Relaxed point defects in Lu2SiO5 (C2/c)

Each is one defect in a periodic cell, named by the atoms that it adds and removes. Nearby atoms may have rearranged, and its site needn't be the most stable one. Unless it was free, the lattice is the bulk crystal's, which may come from another functional.

Ti in place of one Lu atom (Lu47O120Si24Ti, atomic moments summing to 0.9 μB), loosely relaxed in r2SCAN:
192
Lattice="1.6774 9.9612 8.6575 -1.6774 9.9612 -8.6575 -14.256 0 -0.0131" pbc="T T T"
O -12.018 10.426 -8.118
O -2.493 9.317 -7.768
O -8.289 9.925 -7.456
Lu -4.584 9.151 -7.243
O -4.357 11.356 -7.186
O -14.024 8.968 -7.135
Si -12.463 9.348 -6.985
Si -7.877 9.352 -5.99
Si -15.015 12.659 -5.998
O -8.86 8.042 -5.852
O -13.455 12.265 -5.855
O -6.315 8.975 -5.837
O -1.749 11.361 -5.812
Lu -1.516 9.144 -5.733
Lu -8.641 12.455 -5.748
O -4.904 6.592 -5.525
O -12.07 9.911 -5.51
O -4.922 13.202 -5.509
O -10.717 5.997 -5.212
O -3.599 9.336 -5.2
O -10.729 12.622 -5.207
O -1.186 7.105 -4.864
O -8.303 10.434 -4.852
O -1.172 13.756 -4.862
Lu -10.82 8.26 -4.624
Lu -3.675 11.592 -4.52
Lu -5.107 14.986 -4.057
Lu -12.24 5.017 -4.044
Lu -5.09 8.35 -4.021
Lu -12.259 11.656 -4.031
O -7.598 6.184 -3.797
O -14.844 9.492 -3.758
O -7.604 12.822 -3.806
O -12.345 7.29 -3.453
O -5.213 3.961 -3.445
O -5.19 10.614 -3.359
O -12.359 13.91 -3.447
O -3.784 13.415 -3.22
O -3.866 6.677 -3.141
O -10.994 10.005 -3.149
Lu -7.298 4.145 -2.911
Lu -14.431 7.459 -2.919
Lu -7.271 10.803 -2.918
Lu -14.447 14.091 -2.905
O -2.483 4.303 -2.799
O -14.198 5.239 -2.809
O -9.603 7.63 -2.807
O -7.064 8.578 -2.77
O -14.261 11.868 -2.78
O -9.61 14.267 -2.807
O -7.069 15.208 -2.794
Si -0.919 3.925 -2.658
Si -8.04 7.257 -2.657
Si -8.046 13.893 -2.666
Si -0.995 10.557 -2.582
O -2.575 10.918 -2.622
Si -10.607 3.922 -1.679
Si -3.471 7.27 -1.678
Si -10.582 10.568 -1.681
Si -3.477 13.849 -1.691
Si -10.605 17.21 -1.674
O -4.442 8.597 -1.584
O -4.455 1.922 -1.522
O -9.046 4.307 -1.531
O -11.582 5.237 -1.544
O -1.904 7.609 -1.505
O -9.013 10.939 -1.524
O -11.567 11.879 -1.54
O -1.92 14.241 -1.479
O -4.46 15.163 -1.501
O -9.044 17.596 -1.53
Lu -4.23 4.141 -1.411
Lu -11.345 7.451 -1.425
Ti -4.32 10.72 -1.362
Lu -11.355 14.104 -1.421
Lu -4.217 17.395 -1.417
O -0.51 3.344 -1.195
O -7.631 6.665 -1.198
O -0.491 9.972 -1.153
O -7.634 13.302 -1.206
O -0.525 16.637 -1.188
O -6.317 3.959 -0.877
O -13.422 7.263 -0.893
O -6.186 10.636 -0.864
O -13.433 13.922 -0.883
O -6.31 17.245 -0.882
O -11.023 9.487 -0.55
O -3.95 12.696 -0.646
O -11.048 2.848 -0.541
O -3.958 6.207 -0.542
O -11.043 16.133 -0.539
Lu -6.417 1.696 -0.288
Lu -13.535 5.001 -0.299
Lu -6.378 8.305 -0.292
Lu -13.53 11.655 -0.301
Lu -6.426 14.99 -0.296
Lu -13.551 18.301 -0.297
Lu -0.715 1.611 0.288
Lu -7.853 4.926 0.292
Lu -0.669 8.238 0.299
Lu -7.822 11.581 0.293
Lu -0.703 14.896 0.298
Lu -7.839 18.224 0.292
O -3.294 10.423 0.445
O -3.226 3.806 0.55
O -10.327 7.102 0.536
O -10.33 13.752 0.529
O -3.208 17.072 0.541
O -7.907 9.329 0.847
O -7.951 2.67 0.882
O -0.805 5.975 0.88
O -0.812 12.616 0.877
O -7.946 15.968 0.882
O -13.737 3.259 1.186
O -6.63 6.595 1.194
O -13.717 9.921 1.187
O -6.622 13.256 1.191
O -13.731 16.563 1.178
Lu -10.038 2.494 1.418
Lu -2.894 5.832 1.4
Lu -10.005 9.137 1.404
Lu -2.911 12.439 1.353
Lu -10.031 15.786 1.415
O -5.216 2.327 1.528
O -9.803 4.709 1.534
O -12.337 5.644 1.517
O -2.644 8.052 1.492
O -5.196 8.922 1.537
O -9.778 11.361 1.513
O -12.326 12.286 1.519
O -2.69 14.659 1.498
O -5.215 15.618 1.526
O -9.798 18.001 1.533
Si -3.642 9.349 1.62
Si -3.65 2.701 1.671
Si -10.777 6.026 1.67
Si -10.765 12.67 1.661
Si -3.648 15.985 1.666
Si -13.33 15.989 2.645
Si -6.208 6.021 2.657
Si -13.315 9.346 2.651
Si -6.202 12.679 2.652
O -7.194 4.713 2.802
O -4.645 5.635 2.784
O -0.039 8.031 2.797
O -11.751 8.968 2.79
O -7.174 11.358 2.786
O -4.64 12.3 2.777
O -0.059 14.676 2.786
O -11.771 15.6 2.798
Lu 0.174 5.81 2.917
Lu -6.944 9.135 2.909
Lu 0.171 12.452 2.909
Lu -6.955 15.786 2.913
O -10.372 6.596 3.138
O -3.197 9.961 3.063
O -10.357 13.24 3.128
O -1.919 6.015 3.425
O -9.026 9.309 3.43
O -1.916 12.646 3.423
O -6.632 7.105 3.792
O 0.494 10.422 3.797
O -6.64 13.751 3.792
Lu -9.157 4.926 4.037
Lu -2.006 8.273 4.029
Lu -9.136 11.579 4.034
Lu -2.01 14.894 4.036
Lu -10.554 8.34 4.613
Lu -3.432 11.67 4.594
O -13.059 12.811 4.848
O -13.068 6.162 4.862
O -5.916 9.497 4.854
O -3.528 7.286 5.205
O -10.656 10.599 5.199
O -9.337 6.668 5.519
O -2.217 10.013 5.499
O -9.336 13.309 5.514
Lu -5.616 7.464 5.748
Lu -12.745 10.778 5.734
O -0.803 7.641 5.845
O -12.513 8.558 5.845
O -7.926 10.944 5.846
O -5.39 11.887 5.85
Si 0.757 7.25 6.001
Si -6.362 10.571 5.991
Si -1.805 10.566 6.976
O -9.909 8.56 7.121
O -0.239 10.94 7.118
Lu -9.672 10.775 7.235
O -5.957 9.994 7.457
O -11.759 10.597 7.764
O -2.241 9.474 8.098

Ti in place of one Lu atom (Lu23O60Si12Ti, charge +1), loosely relaxed in HSE06:
96
Lattice="-5.4506 0 8.651 -7.128 9.9612 -0.0065 -7.128 -9.9612 -0.0065" pbc="T T T"
Lu -7.827 -8.335 0.302
Lu -7.783 -1.714 0.294
Lu -7.864 4.911 0.299
O -10.533 0.447 0.374
O -3.199 -2.854 0.561
O -3.229 3.839 0.56
O -7.895 9.346 0.847
O -7.94 -3.96 0.884
O -7.965 2.638 0.874
O -6.598 -6.7 1.178
O -6.574 -0.031 1.204
O -6.635 6.584 1.188
Lu -10.037 -4.087 1.383
Lu -2.889 -0.797 1.374
O -2.659 1.423 1.439
Lu -10.058 2.451 1.353
O -5.231 -4.287 1.526
O -9.778 -1.877 1.451
O -5.212 2.336 1.511
O -9.867 4.666 1.458
O -12.345 -1.056 1.567
Si -10.8 -0.61 1.594
Si -3.652 2.716 1.656
Si -10.79 6.009 1.656
Si -6.173 -0.603 2.662
Si -13.331 2.723 2.651
Si -6.216 6.021 2.652
O -11.784 -4.326 2.772
O -7.171 -1.895 2.806
O -4.611 -0.985 2.806
O -14.324 1.422 2.826
O -11.779 2.324 2.774
O -7.205 4.716 2.787
Lu -6.962 -4.117 2.919
Lu -14.097 -0.815 2.925
Lu -6.97 2.493 2.891
O -10.319 0.037 3.005
O -10.394 -6.746 3.143
O -10.356 6.555 3.128
O -9.065 -3.92 3.405
O -9.068 2.691 3.405
O -9.075 9.368 3.445
O -13.764 -2.854 3.774
O -6.571 0.479 3.804
O -13.746 3.818 3.766
Lu -9.143 -1.664 4.018
Lu -9.148 4.911 4.046
Lu -9.103 -8.304 4.094
Lu -10.566 -4.927 4.57
Lu -10.581 1.728 4.594
Lu -10.55 8.297 4.582
O -5.912 -3.76 4.87
O -13.193 -0.466 4.911
O -5.955 2.853 4.854
O -10.649 -2.667 5.205
O -10.677 3.948 5.223
O -10.567 -9.233 5.449
O -9.209 -6.491 5.381
O -9.307 0.094 5.458
O -9.335 6.728 5.533
Lu -12.744 -2.505 5.739
Lu -5.613 0.855 5.744
Lu -12.772 4.146 5.75
O -7.911 -2.296 5.831
O -12.519 -4.729 5.852
O -5.342 -1.378 5.901
O -12.609 1.912 5.862
O -7.938 4.321 5.87
Si -13.506 -6.032 5.986
Si -6.354 -2.683 5.999
O -15.181 0.947 6.036
Si -13.588 0.603 6.07
Si -8.927 -6.112 6.921
Si -8.902 0.604 6.947
Si -16.039 -2.656 6.984
O -14.472 -2.353 7.141
O -16.966 -1.282 7.126
O -7.321 0.948 7.115
O -9.874 1.917 7.129
O -9.907 -4.819 7.175
Lu -9.647 -2.568 7.235
Ti -16.922 0.743 7.231
O -14.512 4.227 7.171
Lu -9.696 4.155 7.256
O -13.082 -6.646 7.432
O -13.091 0.026 7.498
O -13.11 6.673 7.453
O -11.737 -2.703 7.754
O -18.67 0.686 7.805
O -11.779 3.954 7.772
O -16.548 2.607 7.87
O -9.333 -0.507 8.047
O -16.574 -3.709 8.098
Lu -11.884 -4.944 8.357
Lu -11.858 1.698 8.351
Lu -11.828 8.266 8.393

Ti in place of one Lu atom (Lu23O60Si12Ti, atomic moments summing to 0.9 μB), relaxed in HSE06:
96
Lattice="-5.4506 0 8.651 -7.128 9.9612 -0.0065 -7.128 -9.9612 -0.0065" pbc="T T T"
Lu -7.819 -8.348 0.277
Lu -7.803 -1.709 0.289
Lu -7.847 4.928 0.294
O -10.441 0.47 0.445
O -3.213 -2.841 0.56
O -3.235 3.829 0.559
O -7.938 -3.963 0.881
O -7.952 2.657 0.876
O -7.909 9.335 0.857
O -6.612 -6.697 1.181
O -6.582 -0.042 1.198
O -6.607 6.589 1.178
Lu -10.057 2.484 1.343
Lu -10.033 -4.102 1.385
Lu -2.891 -0.795 1.399
O -2.666 1.414 1.43
O -5.223 -4.301 1.521
O -9.78 -1.889 1.477
O -12.336 -1.032 1.533
O -5.209 2.333 1.524
O -9.832 4.706 1.489
Si -10.786 -0.603 1.617
Si -3.645 2.708 1.663
Si -10.789 6.028 1.667
Si -13.334 2.714 2.646
Si -6.202 6.028 2.644
Si -6.18 -0.603 2.664
O -11.774 -4.331 2.774
O -7.169 -1.906 2.807
O -4.618 -0.974 2.816
O -14.322 1.416 2.826
O -11.777 2.319 2.768
O -7.198 4.728 2.787
Lu -6.957 -4.125 2.916
Lu -14.081 -0.806 2.907
Lu -6.97 2.501 2.901
O -10.371 -6.738 3.14
O -10.354 -0.009 3.066
O -10.38 6.577 3.138
O -9.056 -3.933 3.412
O -9.065 2.685 3.41
O -9.042 9.34 3.431
O -13.744 -2.843 3.762
O -6.61 0.481 3.792
O -13.737 3.812 3.765
Lu -9.145 -1.676 4.024
Lu -9.16 4.924 4.031
Lu -9.124 -8.331 4.137
Lu -10.559 -4.935 4.583
Lu -10.58 1.717 4.59
Lu -10.532 8.355 4.631
O -5.947 -3.788 4.883
O -13.161 -0.465 4.898
O -5.939 2.855 4.854
O -10.66 -2.669 5.202
O -10.681 3.951 5.214
O -10.625 -9.307 5.304
O -9.229 -6.503 5.42
O -9.323 0.08 5.477
O -9.305 6.689 5.503
Lu -12.752 -2.502 5.734
Lu -5.59 0.837 5.736
Lu -12.774 4.134 5.75
O -12.527 -4.724 5.842
O -7.933 -2.313 5.841
O -7.94 4.3 5.848
O -5.383 -1.394 5.872
O -12.587 1.911 5.858
Si -13.506 -6.033 5.98
Si -6.375 -2.697 6.003
O -15.147 0.953 6.015
Si -13.569 0.601 6.056
Si -8.927 -6.081 6.95
Si -16.045 -2.687 6.96
Si -8.909 0.607 6.957
O -9.911 -4.775 7.149
O -14.483 -2.342 7.133
O -17.018 -1.368 7.065
O -7.338 0.966 7.11
O -9.887 1.916 7.132
Lu -9.663 -2.543 7.238
Lu -9.685 4.143 7.242
O -14.504 4.275 7.164
Ti -16.895 0.746 7.281
O -13.097 -6.617 7.44
O -13.069 0.022 7.485
O -13.113 6.687 7.462
O -11.634 -9.301 7.775
O -11.753 -2.699 7.756
O -11.769 3.959 7.769
O -16.526 2.718 7.972
O -16.528 -3.754 8.086
O -9.343 -0.495 8.066
Lu -11.875 -4.95 8.354
Lu -11.858 1.698 8.36
Lu -11.834 8.312 8.359

Ti in place of one Lu atom (Lu23O60Si12Ti, charge -1, atomic moments summing to 1.7 μB), relaxed in HSE06:
96
Lattice="-5.4506 0 8.651 -7.128 9.9612 -0.0065 -7.128 -9.9612 -0.0065" pbc="T T T"
Lu -7.821 -8.37 0.273
Lu -7.835 -1.693 0.281
Lu -7.834 4.953 0.286
O -10.358 0.485 0.523
O -3.229 -2.838 0.559
O -3.238 3.814 0.558
O -7.939 -3.967 0.878
O -7.938 2.684 0.873
O -7.936 9.311 0.895
O -6.614 -6.698 1.178
O -6.614 -0.035 1.207
O -6.594 6.594 1.183
Lu -10.05 2.497 1.333
Lu -10.032 -4.116 1.39
Lu -2.896 -0.8 1.424
O -5.217 -4.318 1.52
O -9.789 -1.903 1.503
O -12.33 -1.009 1.53
O -2.677 1.403 1.46
O -5.209 2.331 1.532
O -9.802 4.731 1.51
Si -10.777 -0.594 1.641
Si -3.644 2.704 1.675
Si -10.787 6.031 1.67
Si -13.332 2.705 2.638
Si -6.196 6.03 2.647
Si -6.199 -0.603 2.671
O -11.767 -4.326 2.783
O -7.183 -1.912 2.808
O -4.642 -0.989 2.804
O -14.316 1.408 2.815
O -11.773 2.318 2.764
O -7.185 4.727 2.799
Lu -6.957 -4.131 2.91
Lu -14.083 -0.812 2.903
Lu -6.966 2.497 2.908
O -10.366 -6.718 3.141
O -10.379 -0.051 3.123
O -10.399 6.581 3.144
O -9.05 -3.944 3.419
O -9.057 2.675 3.413
O -9.035 9.314 3.439
O -13.741 -2.846 3.769
O -6.635 0.479 3.795
O -13.735 3.804 3.757
Lu -9.15 -1.691 4.034
Lu -9.158 4.924 4.018
Lu -9.131 -8.339 4.151
Lu -10.554 -4.935 4.599
Lu -10.573 1.701 4.583
Lu -10.543 8.359 4.644
O -5.967 -3.802 4.884
O -13.086 -0.471 4.874
O -5.924 2.858 4.853
O -10.661 -9.339 5.203
O -10.666 -2.677 5.208
O -10.677 3.952 5.205
O -9.228 -6.493 5.442
O -9.342 0.059 5.505
O -9.277 6.654 5.481
Lu -12.755 -2.5 5.737
Lu -12.77 4.127 5.739
O -12.53 -4.723 5.849
O -5.418 -1.395 5.818
Lu -5.572 0.834 5.761
O -12.537 1.911 5.85
O -7.938 4.28 5.839
O -7.948 -2.33 5.854
O -15.073 0.976 5.923
Si -13.502 -6.038 5.979
Si -6.384 -2.7 6
Si -13.52 0.6 6.017
Si -16.054 -2.704 6.94
Si -8.924 -6.047 6.968
O -17.075 -1.436 7.011
Si -8.926 0.61 6.975
O -9.917 -4.737 7.126
O -14.496 -2.321 7.12
O -7.367 0.982 7.115
O -9.904 1.919 7.138
O -14.497 4.325 7.148
Lu -9.681 -2.519 7.244
Ti -16.839 0.767 7.246
Lu -9.679 4.137 7.232
O -13.097 -6.613 7.442
O -13.045 0.023 7.459
O -13.099 6.712 7.462
O -11.771 -9.364 7.773
O -11.768 -2.689 7.764
O -11.767 3.966 7.76
O -16.512 2.822 8.047
O -16.485 -3.784 8.076
O -9.365 -0.481 8.093
Lu -11.825 8.384 8.339
Lu -11.868 -4.958 8.354
Lu -11.86 1.702 8.365

P in place of one Si atom (Lu24O60PSi11, charge +1), loosely relaxed in r2SCAN:
96
Lattice="-5.4506 0 8.651 -7.128 9.9612 -0.0065 -7.128 -9.9612 -0.0065" pbc="T T T"
Lu -7.867 -8.364 0.238
Lu -7.845 -1.682 0.278
Lu -7.836 4.953 0.291
O -3.217 -2.854 0.533
O -10.337 0.469 0.521
O -3.207 3.786 0.535
O -7.937 -3.967 0.876
O -7.933 2.678 0.872
O -7.94 9.335 0.88
O -6.576 -6.733 1.243
O -6.603 -0.037 1.173
O -6.62 6.622 1.2
Lu -10.032 -4.139 1.405
Lu -2.905 -0.825 1.421
Lu -9.991 2.492 1.393
O -5.212 -4.336 1.511
O -9.797 -1.912 1.544
O -12.344 -0.98 1.508
O -2.653 1.403 1.544
O -5.209 2.324 1.526
O -9.797 4.713 1.52
Si -10.782 -0.601 1.662
Si -3.647 2.711 1.671
Si -10.779 6.023 1.658
Si -6.2 -0.602 2.642
P -13.339 2.703 2.631
Si -6.202 6.026 2.656
O -11.769 -4.31 2.794
O -7.182 -1.915 2.783
O -4.64 -0.985 2.803
O -14.241 1.449 2.809
O -11.861 2.347 2.764
O -7.186 4.718 2.789
Lu -6.949 -4.088 2.891
Lu -14.076 -0.857 2.905
Lu -6.954 2.509 2.917
O -10.373 -6.677 3.132
O -10.395 -0.002 3.125
O -10.377 6.6 3.126
O -9.031 -3.966 3.437
O -9.062 2.671 3.426
O -9.024 9.331 3.436
O -13.734 3.739 3.695
O -13.775 -2.86 3.788
O -6.65 0.472 3.774
Lu -9.176 -8.351 4.045
Lu -9.153 -1.683 4.022
Lu -9.141 4.942 4.033
Lu -10.564 -4.938 4.616
Lu -10.545 1.69 4.641
Lu -10.551 8.337 4.61
O -13.077 -0.469 4.842
O -5.967 -3.834 4.863
O -5.933 2.842 4.883
O -10.675 -9.32 5.194
O -10.667 -2.67 5.191
O -10.67 3.957 5.196
O -9.319 -6.598 5.504
O -9.334 0.034 5.511
O -9.333 6.672 5.514
Lu -12.751 -2.494 5.736
Lu -5.628 0.793 5.72
O -7.935 -2.326 5.833
O -5.389 -1.425 5.828
O -15.072 0.997 5.835
O -12.531 1.926 5.811
Lu -12.74 4.128 5.769
O -12.52 -4.717 5.869
O -7.931 4.302 5.853
Si -13.496 -6.036 6.008
Si -6.379 -2.727 5.986
Si -13.511 0.614 5.975
Si -8.929 -6.033 6.979
Si -16.056 -2.709 6.973
Si -8.932 0.612 6.976
O -9.895 -4.709 7.108
O -14.495 -2.324 7.122
O -17.04 -1.398 7.109
O -7.371 1.002 7.112
O -9.915 1.923 7.1
O -14.493 4.297 7.134
Lu -9.67 -2.489 7.219
Lu -16.813 0.82 7.221
Lu -9.666 4.148 7.233
O -13.09 0.047 7.439
O -13.098 6.672 7.45
O -13.088 -6.584 7.49
O -11.776 -9.324 7.752
O -11.761 -2.674 7.768
O -11.762 3.969 7.761
O -16.497 -3.785 8.109
O -9.358 -0.46 8.117
O -16.509 2.856 8.11
Lu -11.859 -4.891 8.317
Lu -11.868 8.337 8.345
Lu -11.861 1.694 8.358

P in place of one Si atom (Lu24O60PSi11, charge -1), loosely relaxed in r2SCAN:
96
Lattice="-5.4506 0 8.651 -7.128 9.9612 -0.0065 -7.128 -9.9612 -0.0065" pbc="T T T"
Lu -7.823 4.923 0.238
Lu -7.787 -8.317 0.264
Lu -7.789 -1.747 0.291
O -10.326 0.539 0.458
O -3.34 3.868 0.521
O -3.242 -2.794 0.556
O -7.962 -4.038 0.861
O -7.87 2.659 0.891
O -7.882 9.352 0.871
O -6.572 -0.092 1.172
O -6.567 6.558 1.154
O -6.602 -6.655 1.387
Lu -10.085 -4.069 1.358
O -9.772 -1.871 1.382
Lu -2.854 -0.743 1.428
Lu -9.94 2.519 1.39
O -12.296 -0.97 1.48
O -2.592 1.495 1.457
O -5.187 2.268 1.537
O -9.767 4.765 1.54
O -5.205 -4.305 1.579
Si -10.733 -0.559 1.585
Si -3.646 2.745 1.656
Si -10.775 6.072 1.688
Si -6.178 -0.675 2.639
O -11.731 2.108 2.598
Si -6.188 6.021 2.646
O -11.754 -4.297 2.824
O -7.134 -2.007 2.765
O -4.597 -0.966 2.8
P -13.144 2.782 2.781
O -7.158 4.706 2.816
Lu -14.023 -0.768 2.906
O -14.14 1.506 2.94
Lu -6.917 2.486 2.93
Lu -7.104 -4.383 2.955
O -10.412 -6.648 3.13
O -10.287 -0.032 3.067
O -10.327 6.645 3.14
O -9.132 -3.794 3.341
O -9.013 2.687 3.435
O -8.957 9.396 3.405
O -13.768 -2.828 3.735
O -6.67 0.405 3.762
Lu -9.088 -1.674 4
Lu -9.149 4.95 4.027
Lu -8.984 -8.06 4.115
O -7.841 -6.034 4.302
Lu -10.416 -4.95 4.609
Lu -10.534 1.702 4.585
Lu -10.465 8.421 4.595
O -5.987 -3.905 4.845
O -13.081 -0.54 4.891
O -5.994 2.783 4.926
O -10.644 -9.308 5.145
O -10.738 3.95 5.119
O -10.637 -2.622 5.209
O -9.312 0.076 5.514
O -9.304 6.698 5.501
Lu -13.019 3.963 5.568
Lu -12.729 -2.581 5.709
Lu -5.591 0.747 5.685
O -12.474 -4.773 5.789
O -7.902 -2.32 5.817
O -5.34 -1.481 5.798
O -12.471 1.835 5.795
O -9.757 -6.868 5.878
O -15.013 1.03 5.907
O -7.929 4.32 5.885
Si -13.492 -6.044 6.025
Si -6.352 -2.771 5.953
Si -13.477 0.556 6.014
Si -16.044 -2.661 6.954
Si -8.893 0.668 6.972
Si -9.047 -6.052 7.105
O -9.857 -4.638 7.079
O -14.464 -2.366 7.118
O -16.985 -1.317 7.058
O -7.324 1.02 7.114
O -9.873 1.977 7.106
Lu -9.651 -2.438 7.211
Lu -16.856 0.978 7.166
O -14.577 4.15 7.178
Lu -9.783 4.208 7.162
O -13.066 -6.547 7.526
O -13.042 0.01 7.477
O -13.123 6.675 7.451
O -11.773 -9.332 7.723
O -11.847 3.917 7.668
O -11.733 -2.727 7.76
O -16.589 -3.712 8.073
O -9.339 -0.407 8.11
O -16.672 2.994 8.347
Lu -11.82 8.326 8.334
Lu -11.796 -4.913 8.404
Lu -11.819 1.676 8.354

P in place of one Si atom (Lu24O60PSi11, charge +1), relaxed in HSE06:
96
Lattice="-5.4506 0 8.651 -7.128 9.9612 -0.0065 -7.128 -9.9612 -0.0065" pbc="T T T"
Lu -7.866 -8.37 0.23
Lu -7.844 -1.686 0.274
Lu -7.837 4.949 0.288
O -3.223 -2.847 0.544
O -10.339 0.474 0.532
O -3.214 3.791 0.546
O -7.932 -3.962 0.882
O -7.93 2.68 0.881
O -7.932 9.341 0.885
O -6.574 -6.746 1.243
O -6.596 -0.046 1.17
O -6.614 6.614 1.196
Lu -10.029 -4.132 1.406
Lu -2.9 -0.815 1.415
Lu -9.991 2.502 1.383
O -5.211 -4.336 1.516
O -9.795 -1.905 1.544
O -12.34 -0.978 1.51
O -2.648 1.413 1.543
O -5.204 2.322 1.53
O -9.798 4.721 1.518
Si -10.782 -0.6 1.663
Si -3.647 2.713 1.677
Si -10.781 6.026 1.659
Si -6.196 -0.6 2.64
P -13.339 2.699 2.63
Si -6.201 6.028 2.652
O -11.77 -4.31 2.793
O -7.18 -1.906 2.786
O -4.639 -0.982 2.8
O -14.239 1.454 2.822
O -11.864 2.349 2.757
O -7.185 4.725 2.792
Lu -6.952 -4.081 2.894
Lu -14.074 -0.858 2.904
Lu -6.95 2.516 2.921
O -10.379 -6.681 3.137
O -10.4 -0.005 3.125
O -10.386 6.595 3.128
O -9.032 -3.963 3.432
O -9.066 2.678 3.419
O -9.025 9.337 3.433
O -13.729 3.741 3.681
O -13.769 -2.858 3.778
O -6.648 0.477 3.762
Lu -9.185 -8.348 4.049
Lu -9.156 -1.692 4.022
Lu -9.145 4.943 4.035
Lu -10.556 -4.933 4.613
Lu -10.545 1.697 4.637
Lu -10.548 8.337 4.608
O -5.976 -3.84 4.873
O -13.085 -0.475 4.852
O -5.938 2.84 4.895
O -10.671 -9.326 5.205
O -10.665 -2.672 5.2
O -10.667 3.953 5.2
O -9.312 -6.591 5.505
O -9.33 0.042 5.507
O -9.327 6.678 5.513
Lu -12.752 -2.503 5.731
Lu -5.631 0.788 5.712
O -7.934 -2.324 5.835
O -5.389 -1.433 5.823
O -15.072 0.995 5.838
O -12.534 1.917 5.805
Lu -12.739 4.122 5.765
O -12.518 -4.725 5.867
O -7.931 4.301 5.856
Si -13.499 -6.035 6.012
Si -6.382 -2.729 5.987
Si -13.513 0.609 5.979
Si -8.926 -6.031 6.979
Si -16.055 -2.71 6.971
Si -8.93 0.61 6.972
O -9.897 -4.715 7.111
O -14.498 -2.325 7.12
O -17.04 -1.405 7.11
O -7.372 1.003 7.105
O -9.916 1.915 7.098
O -14.493 4.296 7.13
Lu -9.667 -2.495 7.225
Lu -16.813 0.812 7.231
Lu -9.671 4.142 7.238
O -13.095 0.052 7.443
O -13.094 -6.574 7.495
O -13.106 6.68 7.452
O -11.781 -9.33 7.741
O -11.764 -2.677 7.76
O -11.769 3.961 7.754
O -16.491 -3.788 8.101
O -9.351 -0.465 8.105
O -16.508 2.852 8.098
Lu -11.86 -4.884 8.324
Lu -11.869 8.338 8.349
Lu -11.861 1.694 8.364

P in place of one Si atom (Lu24O60PSi11, charge -1), relaxed in HSE06:
96
Lattice="-5.4506 0 8.651 -7.128 9.9612 -0.0065 -7.128 -9.9612 -0.0065" pbc="T T T"
Lu -7.823 4.928 0.232
Lu -7.783 -8.315 0.258
Lu -7.788 -1.752 0.294
O -10.334 0.538 0.465
O -3.343 3.868 0.529
O -3.245 -2.793 0.567
O -7.963 -4.038 0.873
O -7.871 2.666 0.896
O -7.877 9.359 0.872
O -6.563 -0.098 1.17
O -6.559 6.554 1.151
O -6.59 -6.668 1.395
Lu -10.09 -4.065 1.351
O -9.777 -1.863 1.381
Lu -2.853 -0.742 1.423
Lu -9.947 2.519 1.382
O -12.299 -0.97 1.482
O -2.586 1.5 1.458
O -5.181 2.267 1.536
O -9.769 4.767 1.535
O -5.203 -4.311 1.586
Si -10.739 -0.557 1.588
Si -3.643 2.743 1.657
Si -10.776 6.069 1.689
Si -6.176 -0.674 2.638
O -11.745 2.109 2.597
Si -6.185 6.022 2.642
O -11.754 -4.296 2.819
O -7.135 -1.998 2.769
O -4.597 -0.965 2.796
P -13.149 2.782 2.791
O -7.158 4.715 2.816
Lu -14.027 -0.767 2.907
O -14.134 1.509 2.934
Lu -6.917 2.497 2.932
Lu -7.107 -4.377 2.968
O -10.416 -6.662 3.132
O -10.299 -0.041 3.071
O -10.331 6.636 3.14
O -9.139 -3.791 3.335
O -9.019 2.69 3.424
O -8.96 9.399 3.397
O -13.764 -2.826 3.725
O -6.661 0.413 3.751
Lu -9.088 -1.674 4.005
Lu -9.153 4.947 4.026
Lu -8.974 -8.062 4.116
O -7.847 -6.026 4.299
Lu -10.409 -4.955 4.607
Lu -10.528 1.705 4.585
Lu -10.462 8.424 4.59
O -5.984 -3.905 4.858
O -13.087 -0.545 4.895
O -6.006 2.78 4.936
O -10.636 -9.308 5.148
O -10.738 3.944 5.119
O -10.628 -2.635 5.219
O -9.3 0.087 5.512
O -9.299 6.704 5.497
Lu -13.03 3.96 5.565
Lu -12.726 -2.585 5.705
Lu -5.588 0.748 5.681
O -12.475 -4.779 5.789
O -7.894 -2.315 5.823
O -5.335 -1.481 5.797
O -12.471 1.827 5.793
O -9.748 -6.869 5.871
O -15.006 1.03 5.906
O -7.93 4.324 5.886
Si -13.496 -6.043 6.027
Si -6.346 -2.766 5.955
Si -13.475 0.552 6.014
Si -16.042 -2.66 6.949
Si -8.889 0.669 6.972
Si -9.046 -6.057 7.098
O -9.854 -4.646 7.084
O -14.465 -2.369 7.114
O -16.982 -1.32 7.058
O -7.323 1.02 7.113
O -9.875 1.97 7.109
Lu -9.65 -2.441 7.221
Lu -16.853 0.972 7.167
O -14.58 4.144 7.18
Lu -9.789 4.202 7.166
O -13.076 -6.539 7.528
O -13.049 0.016 7.479
O -13.128 6.689 7.453
O -11.773 -9.328 7.717
O -11.852 3.914 7.667
O -11.738 -2.733 7.758
O -16.586 -3.715 8.059
O -9.332 -0.409 8.102
O -16.674 2.988 8.332
Lu -11.82 8.335 8.333
Lu -11.801 -4.914 8.412
Lu -11.826 1.681 8.358
